Relaxed point defects in Zn2PtO4 (P4122)

Each is one defect in a periodic cell, named by the atoms that it adds and removes. Nearby atoms may have rearranged, and its site needn't be the most stable one. Unless it was free, the lattice is the bulk crystal's, which may come from another functional.

One O vacancy (O63Pt16Zn32, charge +2), loosely relaxed in r2SCAN:
111
Lattice="6.0507 6.0507 -8.5123 6.0507 -6.0507 -8.5123 -6.0507 6.0507 -8.5123" pbc="T T T"
Zn 4.685 6.04 -23.431
O 4.51 3.172 -21.395
Zn 6.038 4.679 -21.279
O 4.436 5.995 -21.341
O 7.601 3.167 -21.163
O 2.881 4.494 -19.255
O 6.122 1.58 -19.161
Pt 7.518 3.036 -19.154
O 6.13 4.49 -19.211
O 2.876 1.537 -19.057
O 8.914 1.54 -19.033
O 2.897 7.587 -19.044
Zn 4.516 4.551 -18.109
Zn 5.988 1.425 -17.171
O 1.527 2.872 -17.15
O 1.567 0.087 -17.09
O 7.541 2.877 -17.109
O 1.553 8.933 -17.13
O 10.494 0.095 -16.981
O 7.55 0.154 -17.02
Pt 3.002 1.472 -17.043
Pt 9.048 1.492 -17.022
O 1.595 6.127 -17.049
Zn 0.002 7.444 -17.016
Pt 3.036 7.524 -17.016
O 4.48 0.116 -16.938
O 4.504 2.864 -16.935
O 4.482 6.129 -16.949
Zn 1.499 4.497 -15.989
Zn 1.502 10.567 -15.981
O 3.152 1.522 -15.026
O -0.073 1.579 -14.965
O 9.24 1.557 -15.007
O 3.18 7.58 -14.999
O 5.926 -1.515 -14.855
Zn 4.509 -0.055 -14.907
Pt -1.457 3.031 -14.908
Pt 4.553 3.014 -14.927
O 5.972 4.426 -14.858
O -0.077 4.48 -14.85
Zn -1.394 6.058 -14.904
Zn 4.714 6.054 -14.891
O -0.083 7.633 -14.946
Pt -1.478 9.083 -14.9
O 3.119 -1.571 -14.792
O 9.206 -1.536 -14.787
O 3.146 4.467 -14.773
O -0.084 10.53 -14.839
Zn 1.51 1.524 -13.812
Zn 1.537 7.587 -13.838
Zn 8.085 1.491 -13.494
O 4.492 -2.892 -12.875
O 4.475 -0.054 -12.863
O 4.515 3.141 -12.896
O -1.538 3.153 -12.881
Pt 3.017 -1.476 -12.766
Pt 9.073 -1.496 -12.765
Zn 6.021 -1.41 -12.766
Pt -3.013 4.576 -12.768
Pt 3.03 4.563 -12.777
Zn 6.049 4.642 -12.771
Zn 0.004 4.667 -12.765
O -1.572 5.962 -12.832
O 4.479 5.952 -12.84
O 7.589 -2.896 -12.671
O 1.569 -0.084 -12.708
O 7.609 -0.124 -12.685
O 1.541 3.162 -12.661
O 7.614 3.15 -12.654
O 1.59 5.964 -12.72
Zn -1.486 1.539 -11.667
Zn 4.526 1.537 -11.684
Zn -1.566 7.588 -11.747
Zn 4.504 7.57 -11.712
O 2.899 4.519 -10.771
Pt 7.514 -3.033 -10.656
O 6.123 -1.581 -10.699
O 2.882 -1.54 -10.745
O -3.154 4.516 -10.742
O 0.096 4.495 -10.681
O 6.139 4.465 -10.698
Zn 1.401 6.056 -10.651
O 6.123 -4.483 -10.606
Zn 1.405 0.006 -10.63
Zn 7.433 -0.027 -10.593
O 0.108 1.587 -10.562
O 6.156 1.568 -10.58
Pt 1.489 3.039 -10.634
Pt 7.541 3.024 -10.626
O 2.894 1.556 -10.532
Zn 4.511 -1.524 -9.575
Zn -1.526 4.507 -9.582
Zn 4.527 4.524 -9.575
O 1.583 0.096 -8.557
O 1.561 2.917 -8.617
Zn 6.026 -4.668 -8.538
O 4.476 0.09 -8.461
Zn 0.017 1.407 -8.499
Pt 3.033 1.492 -8.511
O 4.501 -3.165 -8.417
O -1.545 2.894 -8.403
O 4.515 2.898 -8.408
Zn 1.551 -1.509 -7.451
Zn 1.518 4.535 -7.437
O 3.171 1.548 -6.493
O -0.075 1.599 -6.438
Pt -1.485 3.03 -6.383
O 3.172 -1.546 -6.276
Zn 1.545 1.524 -5.325
O 1.574 -0.102 -4.222
Zn 1.375 -0.003 -2.154

One O vacancy (O63Pt16Zn32, charge +1, atomic moments summing to 0.8 μB), loosely relaxed in r2SCAN:
111
Lattice="6.0507 6.0507 -8.5123 6.0507 -6.0507 -8.5123 -6.0507 6.0507 -8.5123" pbc="T T T"
Zn 4.685 6.04 -23.43
O 4.507 3.169 -21.394
Zn 6.04 4.678 -21.28
O 4.437 5.99 -21.341
O 7.602 3.167 -21.17
O 2.883 4.494 -19.258
O 6.133 1.573 -19.165
Pt 7.519 3.033 -19.159
O 6.129 4.484 -19.214
O 2.876 1.54 -19.059
O 8.922 1.544 -19.034
O 2.892 7.59 -19.049
Zn 4.515 4.524 -18.094
Zn 5.99 1.429 -17.153
O 1.56 0.086 -17.087
O 1.534 2.882 -17.144
O 7.553 2.881 -17.118
O 1.582 6.135 -17.063
O 1.548 8.938 -17.13
O 7.555 0.15 -17.023
O 10.499 0.093 -16.979
Pt 3.008 1.474 -17.04
Pt 9.054 1.492 -17.023
O 4.48 6.132 -16.974
Zn 0 7.443 -17.019
Pt 3.032 7.527 -17.021
O 4.485 0.108 -16.941
O 4.519 2.855 -16.945
Zn 1.529 4.511 -15.961
Zn 1.509 10.572 -15.976
O 3.155 1.507 -15.023
O 9.234 1.55 -15.006
O -0.078 1.578 -14.958
O 3.177 7.592 -15.005
O 5.932 -1.517 -14.85
Zn 4.535 -0.025 -14.902
Pt -1.463 3.034 -14.905
Pt 4.616 2.954 -14.913
O 5.991 4.422 -14.852
Zn 4.685 6.013 -14.912
Zn -1.389 6.056 -14.903
O -0.084 7.633 -14.945
Pt -1.481 9.08 -14.899
O 3.128 -1.566 -14.792
O 9.204 -1.539 -14.789
O -0.082 4.48 -14.847
O 3.118 4.565 -14.774
O -0.086 10.527 -14.839
Zn 1.527 1.535 -13.827
Zn 1.541 7.579 -13.839
Zn 8.04 1.501 -13.519
O 4.492 -2.892 -12.876
O 4.475 -0.057 -12.851
O 4.512 3.145 -12.892
O -1.542 3.153 -12.879
Pt 3.017 -1.473 -12.769
Pt 9.071 -1.496 -12.766
Zn 6.021 -1.409 -12.766
Pt -3.014 4.577 -12.766
Pt 3.03 4.57 -12.778
Zn 6.041 4.646 -12.782
Zn 0.012 4.669 -12.77
O -1.573 5.962 -12.827
O 4.479 5.959 -12.835
O 7.588 -2.899 -12.67
O 1.569 -0.08 -12.714
O 7.609 -0.119 -12.688
O 1.544 3.162 -12.661
O 7.611 3.156 -12.652
O 1.588 5.97 -12.714
Zn -1.492 1.537 -11.669
Zn 4.521 1.551 -11.693
Zn -1.559 7.585 -11.735
Zn 4.507 7.567 -11.714
O 2.896 4.511 -10.752
Pt 7.516 -3.033 -10.65
O 6.121 -1.582 -10.7
O 2.883 -1.538 -10.746
O -3.154 4.516 -10.74
O 0.093 4.489 -10.685
O 6.136 4.468 -10.699
O 6.123 -4.48 -10.602
Zn 1.4 0.004 -10.634
Zn 7.429 -0.026 -10.593
O 0.102 1.581 -10.569
O 6.15 1.572 -10.588
Pt 1.487 3.034 -10.636
Pt 7.536 3.027 -10.627
Zn 1.406 6.05 -10.646
O 2.892 1.551 -10.531
Zn 4.511 -1.524 -9.575
Zn -1.523 4.515 -9.576
Zn 4.52 4.521 -9.581
O 1.584 0.093 -8.562
O 1.553 2.909 -8.614
Zn 6.034 -4.663 -8.529
O 4.474 0.091 -8.464
Zn 0.009 1.395 -8.5
Pt 3.03 1.49 -8.511
O 4.502 -3.162 -8.414
O -1.543 2.895 -8.405
O 4.514 2.896 -8.406
Zn 1.545 -1.512 -7.447
Zn 1.517 4.534 -7.442
O 3.165 1.546 -6.492
O -0.089 1.58 -6.435
Pt -1.485 3.029 -6.386
O 3.172 -1.542 -6.275
Zn 1.533 1.518 -5.326
O 1.575 -0.099 -4.213
Zn 1.375 -0.002 -2.144

One Pt vacancy (O64Pt15Zn32, charge -4), loosely relaxed in r2SCAN:
111
Lattice="6.0507 6.0507 -8.5123 6.0507 -6.0507 -8.5123 -6.0507 6.0507 -8.5123" pbc="T T T"
Zn 4.692 6.05 -23.453
O 4.5 3.173 -21.404
O 4.478 5.987 -21.351
Zn 6.043 4.673 -21.273
O 7.594 3.151 -21.185
O 2.897 4.543 -19.277
O 2.846 1.602 -19.181
O 6.139 1.581 -19.178
Pt 7.528 3.023 -19.161
O 6.136 4.482 -19.227
O 8.944 1.545 -19.05
O 2.896 7.573 -19.05
Zn 4.495 4.458 -18.055
O 7.597 2.884 -17.151
O 1.348 3.019 -17.191
O 7.611 0.128 -17.088
Zn 5.807 1.413 -17.12
O 1.564 6.139 -17.073
O 1.53 8.886 -17.14
O 10.544 0.127 -16.968
Pt 9.078 1.488 -17.027
O 4.491 6.139 -16.982
Pt 3.027 7.507 -17.029
Zn 0.246 1.413 -16.937
O 4.705 3.019 -16.866
Zn 1.56 4.457 -16
Zn 7.545 4.48 -15.981
Zn 1.502 10.518 -15.951
Zn 4.434 0.067 -15.094
O 9.212 1.544 -15.006
O 3.16 7.573 -15.008
O -0.085 1.58 -14.877
O 3.206 1.601 -14.872
O 5.942 1.581 -14.935
Pt -1.473 3.023 -14.894
Pt 4.57 3.037 -14.902
Zn -1.396 6.045 -14.894
Zn 4.678 6.034 -14.905
O -0.093 7.627 -14.943
Pt -1.498 9.072 -14.897
O 3.135 -1.594 -14.777
O 9.194 -1.539 -14.815
O -0.081 4.482 -14.828
O 3.158 4.543 -14.778
O 6.004 4.517 -14.814
O -0.11 10.497 -14.8
Zn 1.62 1.55 -13.867
Zn 7.541 1.536 -13.878
Zn 1.533 7.578 -13.833
O 4.497 -2.905 -12.872
O -1.539 3.151 -12.87
Pt 3.029 -1.487 -12.765
Pt 9.075 -1.463 -12.785
Zn 6.047 -1.353 -12.794
O 4.466 -0.1 -12.83
O 4.495 3.184 -12.842
Pt 3.03 4.586 -12.76
Zn 0.011 4.675 -12.781
O -1.573 5.963 -12.828
O 4.467 5.993 -12.815
O 7.611 -2.866 -12.703
O 1.576 -0.089 -12.713
O 7.638 -0.057 -12.727
O 7.609 3.145 -12.671
O 1.553 3.173 -12.651
Zn 6.058 4.698 -12.749
O 1.577 5.988 -12.705
Zn 4.506 1.53 -11.771
Zn -1.527 1.526 -11.712
Zn -1.619 7.602 -11.672
O -3.132 4.457 -10.765
O 2.9 -1.545 -10.733
O 6.101 -1.532 -10.728
Pt 7.528 3.013 -10.653
O 0.113 4.446 -10.743
O 2.91 4.513 -10.729
O 6.156 4.464 -10.74
O 6.163 -4.47 -10.608
Pt 7.532 -3.011 -10.646
Zn 1.399 -0.007 -10.647
Zn 7.428 -0.016 -10.637
O 0.098 1.576 -10.6
O 6.12 1.571 -10.612
Pt 1.503 3.022 -10.645
Zn 1.362 6.051 -10.603
O 2.906 1.53 -10.533
Zn -4.432 6.117 -10.448
Zn 4.56 -1.57 -9.561
Zn -1.499 4.466 -9.591
Zn 4.613 4.583 -9.563
O 1.582 0.079 -8.571
O 1.548 2.895 -8.617
O -4.707 5.91 -8.555
O 4.472 0.079 -8.458
Zn 0.016 1.38 -8.503
Zn 6.04 1.381 -8.527
Pt 3.028 1.478 -8.515
O -1.341 5.909 -8.475
O 4.51 -3.168 -8.392
O -1.525 2.834 -8.403
O 4.507 2.895 -8.413
Zn 1.44 4.585 -7.469
O 3.148 1.53 -6.497
O -0.066 1.571 -6.419
Pt -1.474 3.015 -6.376
O 3.154 -1.545 -6.297
O -0.101 4.464 -6.29
Zn 1.547 1.53 -5.259
Pt 3.027 -1.486 -4.265
O 1.588 -0.1 -4.199
Zn -1.486 1.536 -3.154

One Pt vacancy (O64Pt15Zn32, charge -3, atomic moments summing to 0.9 μB), loosely relaxed in r2SCAN:
111
Lattice="6.0507 6.0507 -8.5123 6.0507 -6.0507 -8.5123 -6.0507 6.0507 -8.5123" pbc="T T T"
Zn 4.679 6.048 -23.447
O 4.495 3.172 -21.396
Zn 6.045 4.672 -21.277
O 4.473 5.982 -21.349
O 7.598 3.153 -21.184
O 2.897 4.535 -19.265
O 2.849 1.618 -19.183
O 6.143 1.582 -19.171
Pt 7.533 3.025 -19.162
O 6.14 4.481 -19.225
O 8.95 1.549 -19.05
O 2.897 7.572 -19.05
Zn 4.511 4.479 -18.068
O 1.368 3.017 -17.187
O 7.611 0.129 -17.087
Zn 5.827 1.397 -17.123
O 7.59 2.884 -17.149
O 1.561 6.137 -17.078
O 1.533 8.885 -17.141
O 10.544 0.127 -16.968
Pt 9.078 1.491 -17.027
O 4.493 6.136 -16.977
Pt 3.027 7.505 -17.03
Zn 0.227 1.398 -16.933
O 4.687 3.016 -16.868
Zn 1.544 4.481 -15.988
Zn 7.553 4.485 -15.977
Zn 1.495 10.515 -15.952
Zn 4.441 0.046 -15.107
O 9.206 1.548 -15.005
O 5.93 1.568 -14.95
O 3.159 7.572 -15.008
O -0.089 1.581 -14.884
O 3.205 1.617 -14.871
Pt -1.479 3.025 -14.894
Pt 4.566 3.027 -14.922
Zn -1.4 6.047 -14.894
Zn 4.679 6.039 -14.902
O -0.098 7.628 -14.94
Pt -1.504 9.074 -14.89
O 3.137 -1.591 -14.781
O 9.188 -1.539 -14.804
O -0.085 4.481 -14.83
O 3.157 4.535 -14.79
O 5.989 4.49 -14.816
O -0.114 10.498 -14.801
Zn 1.598 1.548 -13.862
Zn 7.536 1.538 -13.876
Zn 1.532 7.579 -13.834
O 4.501 -2.9 -12.871
O -1.543 3.153 -12.872
O 4.499 3.179 -12.875
Pt 3.031 -1.484 -12.769
Pt 9.071 -1.462 -12.775
Zn 6.042 -1.346 -12.802
O 4.462 -0.088 -12.844
Pt 3.033 4.589 -12.767
Zn 0.01 4.673 -12.778
O -1.575 5.965 -12.822
O 4.473 5.992 -12.817
O 7.605 -2.873 -12.668
O 1.578 -0.087 -12.72
O 7.632 -0.059 -12.725
O 1.559 3.172 -12.659
O 7.604 3.15 -12.67
Zn 6.063 4.704 -12.741
O 1.581 5.983 -12.707
Zn 4.512 1.534 -11.766
Zn -1.527 1.527 -11.711
Zn -1.595 7.599 -11.68
O -3.134 4.46 -10.763
O 6.117 -1.559 -10.727
O 2.902 -1.541 -10.738
Pt 1.509 3.023 -10.652
Pt 7.53 3.012 -10.653
O 0.117 4.447 -10.741
O 2.917 4.512 -10.739
O 6.155 4.463 -10.732
O 6.175 -4.482 -10.593
Pt 7.539 -3.023 -10.619
Zn 1.404 -0.004 -10.648
Zn 7.427 -0.01 -10.641
O 0.102 1.577 -10.603
O 6.12 1.57 -10.611
Zn 1.374 6.049 -10.609
O 2.911 1.531 -10.535
Zn -4.438 6.097 -10.436
Zn 4.552 -1.565 -9.565
Zn -1.492 4.463 -9.59
Zn 4.605 4.577 -9.561
O 1.581 0.078 -8.571
O 1.549 2.895 -8.623
O 4.473 0.079 -8.459
Zn 0.016 1.384 -8.508
Zn 6.039 1.386 -8.523
Pt 3.027 1.479 -8.515
O -4.67 5.935 -8.534
O -1.379 5.935 -8.497
O 4.516 -3.167 -8.394
O -1.528 2.833 -8.401
O 4.505 2.895 -8.406
Zn 1.448 4.578 -7.469
O 3.144 1.531 -6.495
O -0.066 1.57 -6.42
Pt -1.475 3.012 -6.375
O 3.152 -1.541 -6.294
O -0.101 4.463 -6.298
Zn 1.542 1.533 -5.265
Pt 3.024 -1.484 -4.263
O 1.592 -0.089 -4.185
Zn -1.481 1.539 -3.155

One interstitial O atom (O65Pt16Zn32, charge -2), loosely relaxed in r2SCAN:
113
Lattice="6.0507 6.0507 -8.5123 6.0507 -6.0507 -8.5123 -6.0507 6.0507 -8.5123" pbc="T T T"
Zn 4.672 6.001 -23.426
O 4.534 3.132 -21.4
Pt 3.06 4.551 -21.294
Zn 6.074 4.646 -21.289
O 4.506 5.945 -21.332
O 7.615 3.16 -21.165
Zn 4.514 7.549 -20.209
O 2.934 4.47 -19.277
O 6.15 4.491 -19.197
O 6.133 1.607 -19.1
Pt 7.549 3.043 -19.139
O 2.908 7.624 -19.058
O 2.914 1.501 -19.033
O 8.96 1.565 -19.033
Zn 4.53 4.55 -18.069
O 1.579 2.835 -17.16
O 1.582 0.081 -17.063
O 7.584 0.098 -17.085
O 7.607 2.91 -17.116
O 1.814 6.208 -17.124
Pt 3.107 7.615 -17.052
O 1.562 8.944 -17.135
O 10.527 0.078 -16.972
Zn 0.008 1.425 -17.007
Zn 6.053 1.421 -17.015
Pt 3.039 1.469 -17.018
Pt 9.071 1.465 -17.004
O 4.532 6.185 -16.989
O 4.51 0.098 -16.932
O 4.509 2.906 -16.911
O -0.122 4.975 -16.773
Zn 1.539 10.549 -15.966
Zn 1.478 4.483 -15.942
Zn -1.239 5.814 -15.15
O 9.184 1.488 -15
O 3.154 1.571 -14.991
O -0.102 7.554 -14.994
O 3.187 7.651 -15.017
Zn 4.644 0.044 -14.864
O -0.082 1.504 -14.892
O 5.966 1.603 -14.929
Pt 4.569 3.051 -14.89
O 5.967 4.5 -14.851
Zn 4.659 6.082 -14.917
Pt -1.476 9.025 -14.917
O 9.232 -1.563 -14.802
O 3.158 -1.501 -14.765
O 5.968 -1.514 -14.789
Pt -1.47 2.951 -14.809
O 3.148 4.526 -14.798
O -0.067 10.478 -14.848
O -0.008 4.25 -14.483
Zn 1.519 7.588 -13.883
Zn 7.586 1.538 -13.814
Zn 1.534 1.556 -13.792
O 4.498 -2.879 -12.857
O 4.503 3.179 -12.867
O -1.618 5.99 -12.858
Zn 6.078 -1.339 -12.792
O 4.461 -0.043 -12.789
O -1.621 3.115 -12.807
Pt 3.025 4.596 -12.771
Zn 6.043 4.679 -12.769
O 4.475 5.997 -12.835
O 7.643 -2.911 -12.688
Pt 3.035 -1.462 -12.738
O 1.58 -0.075 -12.681
O 7.689 -0.071 -12.707
O 7.569 3.166 -12.658
O 1.594 6.01 -12.708
O 1.603 3.151 -12.63
Zn -0.051 4.741 -12.648
Zn -1.53 7.564 -11.722
Zn 4.489 1.558 -11.643
O 6.182 -1.62 -10.855
Pt 7.558 -3.053 -10.672
O 2.928 -1.544 -10.714
O -3.186 4.521 -10.743
O 6.12 4.47 -10.688
O 0.056 4.56 -10.687
O 2.883 4.554 -10.746
O 6.146 -4.485 -10.602
Zn 7.47 -0.053 -10.598
Zn 1.389 0.028 -10.608
O 6.146 1.546 -10.587
O 0.073 1.621 -10.593
Pt 7.518 3.016 -10.633
Pt 1.439 3.098 -10.634
Zn 1.411 6.103 -10.636
O 2.82 1.627 -10.532
Zn 4.512 4.51 -9.563
Zn -1.548 4.582 -9.568
Zn 4.619 -1.546 -9.544
O 4.19 0.246 -8.586
O 1.39 3.049 -8.616
O 1.491 0.143 -8.545
Zn 6.045 1.076 -8.548
Zn -0.018 1.498 -8.503
Pt 2.897 1.6 -8.504
O 4.459 2.907 -8.415
O -1.481 3.029 -8.373
O 4.495 -3.249 -8.34
Zn 1.558 -1.484 -7.454
Zn 1.513 4.583 -7.42
O 3.135 1.547 -6.505
O -0.092 1.618 -6.411
Pt -1.47 3.081 -6.364
O 3.187 -1.578 -6.27
Zn 1.552 1.531 -5.335
Pt 3.011 -1.472 -4.256
O 1.564 -0.073 -4.209
Zn -1.527 1.553 -3.193
Zn 1.381 -0.007 -2.116

One interstitial O atom (O65Pt16Zn32, charge -1, atomic moments summing to 0.9 μB), loosely relaxed in r2SCAN:
113
Lattice="6.0507 6.0507 -8.5123 6.0507 -6.0507 -8.5123 -6.0507 6.0507 -8.5123" pbc="T T T"
Zn 4.676 6.041 -23.418
O 4.525 3.164 -21.386
Pt 3.046 4.579 -21.278
Zn 6.067 4.669 -21.275
O 4.497 5.969 -21.327
O 7.606 3.167 -21.163
Zn 4.513 7.581 -20.214
O 2.921 4.494 -19.256
O 6.15 4.49 -19.193
O 6.136 1.588 -19.106
Pt 7.534 3.03 -19.139
O 2.913 1.508 -19.044
O 8.935 1.541 -19.031
O 2.905 7.628 -19.044
Zn 4.535 4.538 -18.066
O 1.633 2.815 -17.151
O 1.578 0.089 -17.064
O 7.577 0.054 -17.093
O 7.58 2.886 -17.118
O 1.709 6.249 -17.071
O 1.561 8.966 -17.126
O 10.525 0.086 -16.967
Pt 3.058 1.446 -17.03
Zn 6.052 1.385 -17.018
Pt 9.044 1.443 -17.001
Zn 0.002 1.469 -17.012
O -0.015 4.637 -16.96
O 4.506 6.175 -16.976
Zn 0.001 7.349 -17.023
Pt 3.084 7.608 -17.033
O 4.523 0.056 -16.939
O 4.524 2.888 -16.915
Zn 1.58 4.525 -15.957
O 3.169 1.544 -15.002
O 9.186 1.501 -14.989
Zn -1.394 6.013 -14.955
O -0.087 7.612 -14.953
O 3.187 7.636 -15.006
Zn 4.662 0.014 -14.876
O -0.096 1.571 -14.922
O 5.966 1.588 -14.93
Pt -1.514 3.001 -14.855
Pt 4.573 3.034 -14.893
Zn 4.668 6.077 -14.902
Pt -1.47 9.076 -14.896
O 3.168 -1.521 -14.767
O 5.985 -1.546 -14.796
O 9.224 -1.539 -14.787
O 3.164 4.521 -14.796
O 5.959 4.49 -14.847
O -0.068 10.52 -14.836
O -0.129 4.435 -14.685
Zn 1.541 7.597 -13.853
Zn 1.535 1.543 -13.831
Zn 7.578 1.535 -13.81
O 4.499 -2.885 -12.852
O 4.499 3.171 -12.872
Zn 6.08 -1.357 -12.784
O 4.473 -0.066 -12.796
O -1.58 3.158 -12.841
Pt 3.02 4.586 -12.772
Zn 6.039 4.673 -12.766
O -1.614 5.992 -12.833
O 4.469 5.986 -12.822
O 7.629 -2.891 -12.676
Pt 3.032 -1.468 -12.748
O 1.586 -0.068 -12.699
O 7.666 -0.063 -12.692
O 1.556 3.167 -12.668
O 7.577 3.168 -12.652
Zn -0.032 4.699 -12.725
O 1.579 5.987 -12.725
Zn 4.51 1.547 -11.676
Zn -1.528 7.585 -11.712
O 6.178 -1.599 -10.812
O 2.884 4.531 -10.755
Pt 7.562 -3.045 -10.659
O 2.896 -1.536 -10.725
O -3.172 4.519 -10.735
O 0.065 4.507 -10.72
O 6.122 4.475 -10.689
O 6.145 -4.474 -10.592
Zn 1.39 0.025 -10.622
Zn 7.461 -0.022 -10.589
O 0.08 1.6 -10.598
O 6.139 1.567 -10.578
Pt 7.522 3.03 -10.631
Pt 1.458 3.061 -10.65
Zn 1.392 6.065 -10.642
O 2.864 1.59 -10.522
Zn 4.509 -1.533 -9.574
Zn -1.523 4.541 -9.57
Zn 4.512 4.531 -9.568
O 1.546 0.125 -8.55
O 1.465 2.972 -8.633
O 4.341 0.203 -8.469
Zn 0.001 1.448 -8.506
Pt 2.968 1.559 -8.496
O 4.421 -3.245 -8.368
O 4.494 2.914 -8.401
O -1.468 2.97 -8.375
Zn 1.527 -1.511 -7.461
Zn -4.509 4.529 -7.444
Zn 1.522 4.54 -7.435
O 3.149 1.571 -6.483
O -0.077 1.602 -6.413
Pt -1.46 3.059 -6.359
O 3.134 -1.558 -6.265
Zn 1.543 1.534 -5.31
Pt 3.009 -1.469 -4.244
O 1.558 -0.078 -4.196
Zn -1.535 1.543 -3.175
Zn 1.375 -0.004 -2.104

One interstitial Zn atom (O64Pt16Zn33, charge +2), loosely relaxed in r2SCAN:
113
Lattice="6.0507 6.0507 -8.5123 6.0507 -6.0507 -8.5123 -6.0507 6.0507 -8.5123" pbc="T T T"
Zn 4.659 6.041 -23.398
O 4.532 3.168 -21.367
Zn 6.187 4.592 -21.371
Pt 3.036 4.558 -21.257
O 7.685 3.099 -21.18
O 4.515 5.939 -21.067
O 6.311 4.488 -19.325
Pt 7.597 2.982 -19.154
O 2.895 4.546 -19.225
O 6.166 1.566 -19.084
O 2.893 1.539 -19.014
O 8.957 1.485 -19.008
Zn 4.808 5.556 -19.033
O 2.885 7.594 -19.043
Zn 3.392 4.425 -17.234
O 7.611 2.873 -17.129
O 1.663 3.001 -17.103
O 1.666 6.035 -17.072
O 4.45 6.096 -17.146
O 1.552 8.923 -17.096
O 1.558 0.085 -17.046
O 4.474 0.067 -16.952
O 7.628 0.064 -17.049
O 10.52 0.051 -16.957
Zn -0.013 1.356 -16.996
Pt 3.034 1.446 -16.99
Zn 6.066 1.388 -17.02
Pt 9.079 1.449 -16.998
Zn 0.008 7.425 -16.996
Pt 3.034 7.532 -17.028
O 4.493 2.864 -16.866
Zn 7.542 4.51 -15.972
Zn 1.356 4.556 -15.76
O 3.178 1.502 -14.971
O 9.222 1.503 -14.967
O 3.198 7.539 -15.013
Zn 4.689 -0.022 -14.884
O -0.113 1.578 -14.916
O 5.975 1.569 -14.935
Pt -1.525 3.023 -14.873
Zn -1.463 6.08 -14.852
O -0.075 7.61 -14.945
Pt -1.469 9.069 -14.88
O 3.187 -1.569 -14.793
Pt 4.577 2.99 -14.848
O -0.197 4.503 -14.756
O 3.153 4.498 -14.801
O 5.929 4.483 -14.83
Zn 4.688 6.073 -14.768
O -0.089 10.534 -14.84
O 9.242 -1.534 -14.75
Zn 1.538 1.52 -13.829
Zn 7.578 1.528 -13.812
Zn 1.55 7.546 -13.836
O 4.55 -2.929 -12.881
O -1.575 3.232 -12.875
Pt 3.085 -1.51 -12.775
Zn 6.064 -1.414 -12.774
O 4.513 -0.097 -12.813
O 4.507 3.156 -12.837
O 4.461 5.95 -12.752
O -1.624 6.001 -12.786
O 7.604 -2.903 -12.657
O 1.649 -0.095 -12.743
O 7.636 -0.099 -12.712
O 1.52 3.148 -12.658
Pt 3.01 4.552 -12.745
Zn 6.039 4.641 -12.727
Zn -0.04 4.712 -12.704
O 1.567 5.945 -12.706
O 7.579 3.159 -12.634
Zn 4.535 1.514 -11.703
Zn -1.554 1.749 -11.709
Zn -1.517 7.606 -11.657
O 2.975 -1.607 -10.753
O 6.144 -1.584 -10.686
Zn 1.581 -0.018 -10.668
Zn 7.369 0.022 -10.679
O 0.076 4.44 -10.672
O -3.176 4.516 -10.728
O 2.865 4.47 -10.739
O 6.136 4.478 -10.653
Pt 7.535 -3.027 -10.633
O 0.056 1.51 -10.579
Pt 1.471 2.994 -10.636
Pt 7.521 3.033 -10.612
Zn 1.384 6.025 -10.609
O 6.149 -4.457 -10.535
O 2.915 1.542 -10.522
O 6.131 1.581 -10.541
Zn -1.543 4.525 -9.565
Zn 4.51 4.494 -9.563
Zn 4.548 -1.555 -9.535
O 1.588 0.077 -8.577
O 1.567 2.884 -8.611
Zn 0.062 1.412 -8.474
Pt 3.045 1.473 -8.501
O 4.521 -3.193 -8.371
O 4.494 0.073 -8.436
O -1.539 2.874 -8.414
O 4.515 2.882 -8.383
Zn -4.5 4.516 -7.432
Zn 1.548 4.508 -7.428
O -0.077 1.545 -6.451
O 3.158 1.555 -6.481
Pt -1.464 3.001 -6.388
O 3.111 -1.545 -6.264
O -0.074 4.446 -6.331
Zn 1.538 1.515 -5.309
Pt 2.984 -1.45 -4.241
O 1.531 -0.073 -4.177
Zn -1.52 1.531 -3.149
Zn 1.389 0.004 -2.103
